Relaxed surfaces of CsS3Se3 (P-1)

Miller indices refer to the conventional cell with roughly a = 10.6 Å, b = 6.9 Å, c = 12.1 Å, alpha = 102.7°, beta = 89.1°, gamma = 99.4°. A slab's termination, or an adsorbate's site, needn't be the most stable one. Unless it was free, the lattice is the bulk crystal's, which may come from another functional.

A (1-21) slab (16 Cs, 48 S and 48 Se atoms), relaxed in r2SCAN+rVV10 with the first 42 atoms held:
112
Lattice="15.8086 0 0 1.7601 15.8647 0 0 0 30.3688" pbc="T T F"
S 10.372 4.328 12.924
S 7.363 12.838 12.961
Cs 14.093 5.037 13.071
S 13.217 9.925 13.101
S 12.359 11.767 13.188
Cs 3.874 2.632 13.271
Se 14.908 0.221 13.355
Se 4.866 14.575 13.603
Cs 15.9 12.164 13.686
S 7.415 3.03 13.769
S 6.557 4.872 13.856
Cs 5.681 9.759 13.886
S 12.411 1.958 13.996
S 9.402 10.468 14.033
Se 15.924 8.17 14.399
S 11.304 3.563 14.599
S 10.85 11.836 14.628
Se 3.644 7.003 14.886
Se 10.175 0.214 15.013
Se 9.324 6.521 15.046
Se 11.577 7.341 15.036
Se 2.217 0.076 15.323
Se 1.724 15.12 15.333
Se 1.366 6.382 15.356
Se 9.657 15.458 15.483
S 2.452 10.625 15.741
S 16.046 3.034 15.77
Se 13.186 14.291 15.969
S 3.899 11.994 16.336
S 14.939 4.639 16.372
S 4.984 1.725 16.513
Cs 7.62 12.702 16.482
S 4.126 3.567 16.6
Cs 13.21 10.298 16.682
Se 8.435 7.886 16.766
Se 12.441 6.376 17.014
Cs 7.667 3.964 17.098
S 16.75 10.695 17.18
Cs 13.257 1.56 17.298
S 15.893 12.537 17.268
S 1.169 2.268 17.445
S 5.938 9.623 17.408
Se 8.93 6.983 8.217
Se 11.168 7.648 8.333
Se 9.085 0.665 8.46
Se 6.825 0.233 8.839
S 16.93 11.427 8.79
S 14.773 3.659 8.883
S 2.765 12.539 9.446
Se 12.086 14.717 9.382
S 3.17 4.004 9.639
S 13.045 4.404 9.689
Se 7.8 8.391 9.744
Cs 6.392 13.209 9.683
S 4.137 2.223 9.838
Cs 12.023 10.996 9.896
Cs 6.585 4.654 10.314
S 15.552 11.423 10.312
S 15.955 2.859 10.381
Se 11.932 6.849 10.412
Cs 12.865 1.152 10.491
S 4.871 10.119 10.494
S 14.672 13.242 10.597
S 1.615 4.208 11.001
S 3.666 11.655 11.075
Se 6.565 0.556 11.168
Se 2.65 8.426 11.613
Se 1.768 14.75 11.598
Se 4.008 15.582 11.636
Se 11.851 15.161 11.705
Se 8.493 7.505 11.816
Se 10.737 8.35 11.997
Se 16.184 7.819 12.089
Se 9.549 14.565 12.098
S 8.926 2.968 12.329
S 8.471 11.229 12.359
Se 3.864 6.614 12.561
Se 9.437 15.847 17.808
S 2.614 3.628 18.04
S 4.83 11.233 18.009
Se 3.752 7.896 18.271
Se 12.925 14.642 18.28
Se 2.564 14.111 18.372
Se 4.808 14.956 18.552
Se 9.293 6.879 18.733
Se 1.45 7.3 18.664
Se 11.533 7.711 18.771
Se 10.651 14.035 18.756
Se 4.975 6.041 19.201
S 9.635 10.806 19.293
S 9.926 2.389 19.368
S 14.438 9.22 19.772
Cs 14.484 5.444 19.877
S 8.43 12.343 19.875
S 11.394 3.738 19.988
Se 17.178 15.612 19.957
Cs 4.956 1.943 20.055
S 13.558 11.038 20.057
S 7.404 4.373 20.53
Cs 1.278 11.465 20.473
Se 5.501 14.07 20.624
S 14.305 2.193 20.68
S 8.371 2.593 20.73
Cs 6.909 9.252 20.686
S 10.536 9.922 20.923
Se 1.215 7.744 20.986
S 12.576 2.938 21.485
Se 4.716 6.363 21.53
S 12.179 11.035 21.579
Se 2.456 5.932 21.909
Se 2.133 14.813 22.036
Se 4.371 15.478 22.152

A (01-2) slab (12 Cs, 36 S and 36 Se atoms), relaxed in r2SCAN+rVV10 with the first 59 atoms held:
84
Lattice="10.5968 0 0 -2.0769 16.1319 0 0 0 36.3091" pbc="T T F"
Se 7.183 9.519 12.772
Cs 8.733 0.84 13.005
Cs 1.567 13.636 13.195
Cs 3.347 9.663 13.646
Se 3.173 5.602 13.737
Cs 8.854 6.326 13.836
Se 8.328 13.779 14.069
S -0.147 10.601 14.687
S 7.139 3.323 14.826
Se 4.923 6.453 15.112
Se 2.079 4.011 15.175
Se 7.542 11.864 15.278
S 0.151 8.721 15.521
S 9.024 3.251 15.587
S 1.309 16.068 15.601
Se -1.68 15.242 15.831
S 3.34 15.954 15.762
Se 5.457 12.715 16.016
S 0.437 12.003 16.084
S 2.469 11.889 16.245
S 5.704 3.105 16.325
S 7.427 8.575 16.259
Se 6.833 16.094 16.568
Se 0.931 5.373 16.734
Se 3.775 7.815 16.671
S 9.312 8.503 17.02
S 6.001 1.225 17.159
Se 6.046 14.179 17.777
Cs 7.597 5.5 18.011
Se 2.681 6.224 18.109
Cs 2.507 2.163 18.2
Se 2.037 10.261 18.742
Cs 2.211 14.322 18.651
Cs 7.718 10.986 18.841
Se 9.268 2.307 19.074
S -1.283 15.261 19.692
S 6.003 7.983 19.831
Se 3.786 11.113 20.117
Se 0.943 8.67 20.18
Se 8.482 0.392 20.283
S -0.986 13.38 20.526
S 2.249 4.596 20.606
S 7.887 7.91 20.592
Se 9.857 3.77 20.836
S 4.28 4.482 20.767
Se 6.398 1.243 21.021
S 1.378 0.531 21.089
S 3.409 0.417 21.25
S 4.567 7.765 21.33
S 6.291 13.235 21.264
Se 7.773 4.621 21.573
Se -0.205 10.032 21.739
Se 2.638 12.475 21.676
S 8.175 13.162 22.025
S 4.864 5.884 22.164
Se 6.987 2.706 22.782
Cs 6.46 10.159 23.016
Se 1.545 10.884 23.114
Cs 3.151 2.85 23.656
Cs 4.898 9.685 9.02
Cs -0.141 1.68 9.1
Se -0.881 9.321 9.194
S 1.565 6.211 9.356
S 6.223 14.813 9.852
S 8.211 14.252 10.005
S 1.702 4.39 10.315
Se 9.172 7.286 10.299
S 2.892 11.805 10.607
S 2.224 7.706 10.655
Se -0.592 10.897 10.893
S 8.964 4.088 11.022
Se 6.966 7.799 11.103
S 4.061 7.165 11.318
S -1.319 15.408 11.284
Se 7.755 11.395 11.41
S 4.571 12.281 11.646
S 5.064 14.271 11.551
S 0.253 4.105 11.793
Se 1.143 14.866 23.565
Se 3.403 15.24 24.106
Se 0.551 13.405 25.438
Se 5.378 0.637 25.878
Se 0.347 15.004 27.138
Se 2.567 15.455 27.694

A (01-2) slab (16 Cs, 48 S and 48 Se atoms), relaxed in r2SCAN+rVV10 with the first 65 atoms held:
112
Lattice="10.5968 0 0 -2.0769 16.1319 0 0 0 41.3141" pbc="T T F"
Se 2.079 4.011 15.175
Se 7.542 11.864 15.278
S 0.151 8.721 15.521
S 9.024 3.251 15.587
S 1.309 16.068 15.601
Se -1.68 15.242 15.831
S 3.34 15.954 15.762
Se 5.457 12.715 16.016
S 0.437 12.003 16.084
S 2.469 11.889 16.245
S 5.704 3.105 16.325
S 7.427 8.575 16.259
Se 6.833 16.094 16.568
Se 0.931 5.373 16.734
Se 3.775 7.815 16.671
S 9.312 8.503 17.02
S 6.001 1.225 17.159
Se 6.046 14.179 17.777
Cs 7.597 5.5 18.011
Se 2.681 6.224 18.109
Cs 2.507 2.163 18.2
Se 2.037 10.261 18.742
Cs 2.211 14.322 18.651
Cs 7.718 10.986 18.841
Se 9.268 2.307 19.074
S -1.283 15.261 19.692
S 6.003 7.983 19.831
Se 3.786 11.113 20.117
Se 0.943 8.67 20.18
Se 8.482 0.392 20.283
S -0.986 13.38 20.526
S 2.249 4.596 20.606
S 7.887 7.91 20.592
Se 9.857 3.77 20.836
S 4.28 4.482 20.767
Se 6.398 1.243 21.021
S 1.378 0.531 21.089
S 3.409 0.417 21.25
S 4.567 7.765 21.33
S 6.291 13.235 21.264
Se 7.773 4.621 21.573
Se -0.205 10.032 21.739
Se 2.638 12.475 21.676
S 8.175 13.162 22.025
S 4.864 5.884 22.164
Se 6.987 2.706 22.782
Cs 6.46 10.159 23.016
Se 1.545 10.884 23.114
Cs 1.371 6.823 23.205
Cs 3.151 2.85 23.656
Se 0.9 14.921 23.747
Cs 6.581 15.645 23.846
Se 8.132 6.967 24.079
S -0.343 3.788 24.697
S 4.866 12.642 24.836
Se 2.65 15.772 25.122
Se -0.194 13.33 25.185
Se 7.345 5.051 25.288
S -0.046 1.908 25.531
S 1.113 9.256 25.611
S 6.751 12.57 25.597
Se 8.721 8.43 25.841
S 3.144 9.142 25.772
Se 5.261 5.903 26.026
S 0.241 5.191 26.094
Cs 0.145 1.544 9.013
Se -0.586 9.173 9.102
S 1.989 6.123 9.206
Cs 5.196 9.744 9.177
S 6.359 14.718 9.994
S 2.087 4.287 10.144
Se 9.519 7.084 10.142
S 8.353 14.188 10.159
S 2.547 7.612 10.566
S 3.094 11.756 10.775
S 9.347 4.008 10.902
Se 7.269 7.492 10.896
Se -0.322 10.69 10.857
S 4.311 7.107 11.409
Se 8.018 11.147 11.408
S -1.202 15.438 11.376
S 0.655 4.023 11.632
S 5.238 14.223 11.723
S 4.763 12.23 11.84
Se 7.433 9.165 12.59
Cs 8.89 0.964 13.069
Cs 1.474 13.71 13.145
Se 3.221 5.578 13.739
Cs 3.262 9.558 13.679
Cs 9.252 6.154 13.77
Se 8.352 13.766 14.068
S -0.148 10.605 14.688
S 7.133 3.353 14.834
Se 4.945 6.446 15.146
S 2.286 5.136 26.186
S 7.237 1.763 26.279
S 3.416 12.425 26.323
Se -1.409 14.756 26.608
Se 3.578 1.019 26.698
Se 6.643 9.21 26.689
S 9.116 1.788 27.046
S 3.709 10.554 27.168
Se 5.882 7.262 27.831
Cs 5.383 14.868 27.863
Se 0.302 15.611 28
Se 2.081 3.457 28.512
Cs 1.752 7.533 28.54
Se 4.3 3.902 29.161
Se 1.424 1.997 30.358
Se 4.052 5.448 30.902
Se 1.099 3.604 32.033
Se 3.276 4.126 32.692

A (102) slab (12 Cs, 36 S and 36 Se atoms), relaxed in r2SCAN+rVV10 with the first 53 atoms held:
84
Lattice="6.9321 0 0 -0.7947 24.2254 0 0 0 34.6987" pbc="T T F"
Se 6.216 15.452 12.781
Se 1.151 23.654 12.953
S 4.796 5.746 13.207
Se 3.986 16.113 13.224
S 1.765 10.882 13.285
Se 5.272 0.224 13.407
Cs 1.279 5.944 13.479
Se 0.562 17.339 13.475
Cs 5.202 11.635 13.711
S 1.958 12.856 13.732
S 3.614 19.971 13.722
Se 0.499 1.122 13.76
Se 4.696 8.006 15.34
S 0.786 13.382 15.378
S 2.442 20.497 15.368
Cs 6.13 21.718 15.388
Cs 3.916 3.184 15.621
Se 3.838 16.014 15.625
Se -0.077 8.903 15.692
S 2.635 22.471 15.815
S 0.398 3.382 15.893
Se 0.414 17.24 15.876
Se 3.249 9.699 16.147
Se 5.116 17.901 16.319
S 0.105 5.232 16.704
S 1.497 12.274 16.987
S 1.961 5.982 17.208
S 3.352 13.024 17.49
Se 5.273 0.354 17.876
Se 0.208 8.556 18.048
Se 3.044 1.015 18.319
S 3.059 14.873 18.302
S 0.028 20.01 18.38
Se 3.535 9.352 18.502
Se 6.551 2.241 18.57
Cs -0.458 15.072 18.574
S 2.671 4.874 18.817
Cs 3.465 20.763 18.806
S 0.22 21.984 18.827
Se 5.694 10.25 18.855
Se 2.958 17.133 20.435
S 1.5 5.399 20.463
Cs 5.187 6.62 20.483
S 5.981 22.51 20.473
Se 2.895 0.917 20.72
Cs 2.178 12.311 20.715
Se 5.117 18.031 20.787
S 1.692 7.374 20.91
Se 6.403 2.143 20.97
S 5.593 12.51 20.988
Se 1.512 18.827 21.242
Se 4.174 2.804 21.414
S 5.3 14.36 21.799
S 3.436 1.588 8.256
Cs -0.065 2.309 8.505
S 3.447 3.576 8.652
Se 5.639 23.042 10.234
S 2.347 3.996 10.356
Se 0.852 23.948 10.605
Cs 4.956 18.469 10.697
S 1.453 18.253 10.792
Se 4.976 0.508 11.037
S 1.156 20.174 11.399
S 3.284 3.045 11.99
S 2.933 21.005 12.045
S 5.098 3.929 12.327
S -0.271 21.472 22.148
S 0.225 15.11 22.299
S 1.515 22.294 22.781
Se 3.519 9.417 22.881
Se 5.41 17.683 23.17
Se 1.276 10.051 23.361
S 1.227 24.214 23.392
Cs 4.656 24.021 23.526
Se 4.817 11.282 23.622
Se 1.801 18.484 23.589
S 0.957 13.969 23.86
Se 3.948 19.353 24.003
S -0.138 14.508 25.572
Cs 3.456 15.669 25.555
Se 1.173 9.986 25.695
S -0.048 16.506 25.84
Se 4.659 11.035 26.02
Se 2.473 11.811 26.379

A (01-3) slab (12 Cs, 36 S and 36 Se atoms), relaxed in r2SCAN+rVV10 with the first 37 atoms held:
84
Lattice="10.5968 0 0 -3.2135 21.3855 0 0 0 29.8739" pbc="T T F"
Se 9.106 7.909 12.509
Se 2.877 14.358 12.541
Cs 7.793 13.63 12.615
Se 7.73 4.495 12.762
S 6.197 9.275 12.788
S 2.71 3.819 12.996
S 2.424 0.495 13.217
S 4.742 3.745 13.179
Se 3.982 19.58 13.35
Cs 2.703 10.431 13.58
S 6.199 16.47 13.804
S 9.701 0.526 13.968
Se 1.139 17.221 13.983
Se 8.319 6.33 14.133
Se -1.132 10.775 14.396
Se 2.834 21.27 14.546
S 8.083 16.578 14.561
S 0.988 0.634 14.725
Cs 4.484 6.674 14.949
Se -0.009 18.91 15.179
S 4.763 16.609 15.312
S 2.445 13.359 15.35
S 4.477 13.286 15.533
S 0.99 7.83 15.741
Se -0.543 12.61 15.767
Cs 9.991 3.474 15.914
Se 4.31 2.747 15.988
Se 8.678 9.196 16.02
Se 7.969 13.61 16.284
Se 1.741 20.059 16.317
Cs 6.656 19.332 16.391
Se 6.594 10.196 16.538
S 5.06 14.977 16.564
S 1.574 9.52 16.771
S 1.287 6.197 16.992
S 3.605 9.447 16.954
Se 6.059 3.897 17.125
Se 3.419 12.835 8.54
S -0.093 18.293 8.453
Cs -1.304 13.539 8.638
S 0.346 16.565 9.485
S 0.505 19.916 9.584
Se 5.145 14.001 9.673
S 2.525 19.87 9.749
Cs 3.855 4.835 9.99
S 7.506 10.658 10.053
Se 2.309 11.562 10.152
S 7.643 16.145 10.185
Se -0.013 5.133 10.615
Se 3.882 15.65 10.792
S -1.242 10.877 10.864
S -1.085 16.28 10.993
Se 1.124 13.184 11.429
Cs 6.72 1.263 11.481
S 6.018 10.905 11.477
S 3.526 7.711 11.591
S 5.563 7.609 11.775
S 2.143 2.121 11.966
Cs -2.654 19.113 12.03
Se 0.588 6.888 12.062
Se 2.23 18.536 12.145
Se 9.816 3.482 12.168
Cs 1.491 16.21 17.243
S 8.242 0.741 17.598
Se 3.278 1.438 17.71
S 8.546 6.188 17.678
Se 7.196 12.016 17.899
Se -2.288 16.621 18.29
Se 4.889 5.523 18.402
S 10.081 0.889 18.473
S -0.186 6.374 18.464
Cs 3.438 12.313 18.607
Se 2.026 3.1 18.824
S 1.035 19.175 18.883
S 6.692 0.869 18.996
S 2.983 18.962 19.413
Se -1.806 18.537 19.606
Se 7.441 15.085 19.863
Cs 8.596 3.635 19.984
Se 3.744 4.241 19.985
Se 6.613 19.437 20.111
Se 5.322 16.005 20.232
S 3.575 20.703 20.353
Se 5.819 17.807 21.636
